Relaxed point defects in Ti2Mn3Ge (P63/mmc)

Each is one defect in a periodic cell, named by the atoms that it adds and removes. Nearby atoms may have rearranged, and its site needn't be the most stable one. Unless it was free, the lattice is the bulk crystal's, which may come from another functional.

One Ti vacancy (Ge8Mn24Ti15, net moment 9.4 μB), relaxed in r2SCAN:
47
Lattice="-5.0148 0 8.1163 -5.0148 0 -8.1163 5.0148 -8.3484 0" pbc="T T T"
Mn -1.207 -7.609 -6.066
Mn -2.463 -5.587 -6.079
Mn -3.777 -3.434 -6.081
Mn -4.973 -1.433 -6.076
Ti -0.04 -5.472 -4.47
Ti -2.466 -1.407 -4.486
Ge 0.103 -8.31 -4.072
Ge -2.495 -4.162 -4.042
Ti -2.479 -6.969 -3.544
Ti -4.995 -2.795 -3.531
Mn -6.267 -0.747 -2.053
Mn 0.032 -6.903 -2.018
Mn -3.78 -4.906 -2.029
Mn -1.212 -4.915 -2.015
Mn 1.229 -4.912 -2.013
Mn -2.477 -2.719 -2.014
Mn -3.702 -0.735 -2.008
Mn -1.253 -0.749 -1.989
Ti -2.443 -6.973 -0.597
Ti 2.528 -6.977 -0.487
Ti -5 -2.833 -0.501
Ti 0.02 -2.809 -0.505
Ge -7.512 -4.158 -0.008
Ge -2.505 -4.171 0.007
Ge -9.956 -0.001 0.041
Ge -5.019 0 0.004
Ti -7.49 -1.406 0.44
Ti -0.011 -5.566 0.541
Mn -5.024 -5.473 0.451
Ti -2.503 -1.372 0.519
Mn -1.396 -7.629 2.036
Mn 1.288 -7.582 2.034
Mn -2.719 -5.712 2.013
Mn -6.227 -3.403 2.032
Mn -3.815 -3.388 2.027
Mn -1.23 -3.435 2.038
Mn -5.03 -1.416 2.041
Ti -0.008 -5.554 3.544
Ti -2.507 -1.367 3.55
Ge -2.532 -4.194 4.047
Ge -0.002 -8.323 4.079
Ti -5.004 -2.778 4.617
Ti -2.455 -6.978 4.67
Mn 0.023 -6.905 6.138
Mn -1.221 -4.899 6.073
Mn -2.494 -2.722 6.076
Mn -3.706 -0.734 6.096

One Mn vacancy (Ge8Mn23Ti16, net moment 9.8 μB), relaxed in r2SCAN:
47
Lattice="-5.0148 0 8.1163 -5.0148 0 -8.1163 5.0148 -8.3484 0" pbc="T T T"
Mn -1.287 -7.602 -6.087
Mn -2.507 -5.614 -6.087
Mn -3.785 -3.425 -6.087
Mn -5.037 -1.457 -6.087
Ti -0.07 -5.553 -4.541
Ti -2.507 -1.379 -4.544
Ge -5.014 -0.007 -4.063
Ge -2.507 -4.174 -4.047
Ti -2.507 -6.995 -3.53
Ti -5.007 -2.819 -3.532
Mn 0 -6.927 -2.029
Mn -3.789 -4.943 -2.021
Mn -1.226 -4.943 -2.021
Mn 1.226 -4.943 -2.038
Mn -2.507 -2.752 -2.012
Mn -6.296 -0.769 -2.03
Mn -3.733 -0.769 -2.028
Mn -1.281 -0.769 -2.028
Ti -2.507 -6.994 -0.534
Ti 2.507 -6.995 -0.529
Ti -5.023 -2.819 -0.526
Ti 0.008 -2.819 -0.526
Ge -2.507 -4.212 0.02
Ge -5.015 -0.007 0.005
Ge 0.001 -0.007 0.005
Ti -5.084 -5.553 0.482
Ti 0.07 -5.553 0.482
Ti -7.522 -1.379 0.486
Ti -2.507 -1.386 0.501
Mn 1.287 -7.602 2.029
Mn -3.722 -7.424 2.029
Mn -1.293 -7.424 2.029
Mn -3.791 -3.549 2.029
Mn -1.224 -3.549 2.029
Mn -6.245 -3.425 2.029
Mn -4.993 -1.457 2.029
Ti 0.07 -5.553 3.576
Ti -2.507 -1.386 3.557
Ge -2.507 -4.212 4.038
Ge -5.015 -0.007 4.054
Ti -2.507 -6.994 4.592
Ti -5.023 -2.819 4.584
Mn 0 -6.927 6.087
Mn -1.226 -4.943 6.079
Mn -2.507 -2.752 6.07
Mn -3.733 -0.769 6.087
Ge -2.507 -4.174 8.105

One Ge vacancy (Ge7Mn24Ti16, net moment 7.4 μB), relaxed in r2SCAN:
47
Lattice="-5.0148 0 8.1163 -5.0148 0 -8.1163 5.0148 -8.3484 0" pbc="T T T"
Mn -1.273 -7.646 -6.278
Mn -5.015 -1.368 -6.227
Mn -2.512 -5.616 -6.089
Mn -3.789 -3.396 -6.099
Ti 0 -5.537 -4.59
Ti -2.515 -1.369 -4.583
Ge 0 -8.326 -4.124
Ge -2.505 -4.174 -4.058
Ti -5.015 -2.789 -3.572
Ti -2.515 -6.98 -3.533
Mn 0 -6.914 -2.062
Mn -6.291 -0.753 -2.058
Mn -3.739 -0.753 -2.058
Mn -3.789 -4.952 -2.018
Mn -1.22 -4.928 -2.037
Mn 1.22 -4.928 -2.037
Mn -2.512 -2.732 -2.027
Mn -1.273 -0.703 -1.839
Ti -2.398 -6.953 -0.513
Ti 2.398 -6.953 -0.513
Ti 0 -2.878 -0.547
Ti -5.015 -2.812 -0.536
Ge -2.507 -4.174 0
Ge 2.507 -4.174 0
Ge -5.015 0 0
Ti -5.015 -5.471 0.547
Ti 0 -5.536 0.536
Ti -7.413 -1.395 0.513
Ti -2.617 -1.395 0.513
Mn -3.741 -7.646 1.839
Mn -2.502 -5.616 2.027
Mn -6.235 -3.42 2.037
Mn -3.795 -3.42 2.037
Mn -1.226 -3.396 2.018
Mn -1.276 -7.596 2.058
Mn 1.276 -7.596 2.058
Mn -5.015 -1.434 2.062
Ti -2.5 -1.369 3.533
Ti 0 -5.559 3.572
Ge -2.51 -4.174 4.058
Ge -5.015 -0.022 4.124
Ti -2.5 -6.98 4.583
Ti -5.015 -2.811 4.59
Mn -1.226 -4.952 6.099
Mn -2.502 -2.732 6.089
Mn 0 -6.98 6.227
Mn -3.741 -0.703 6.278
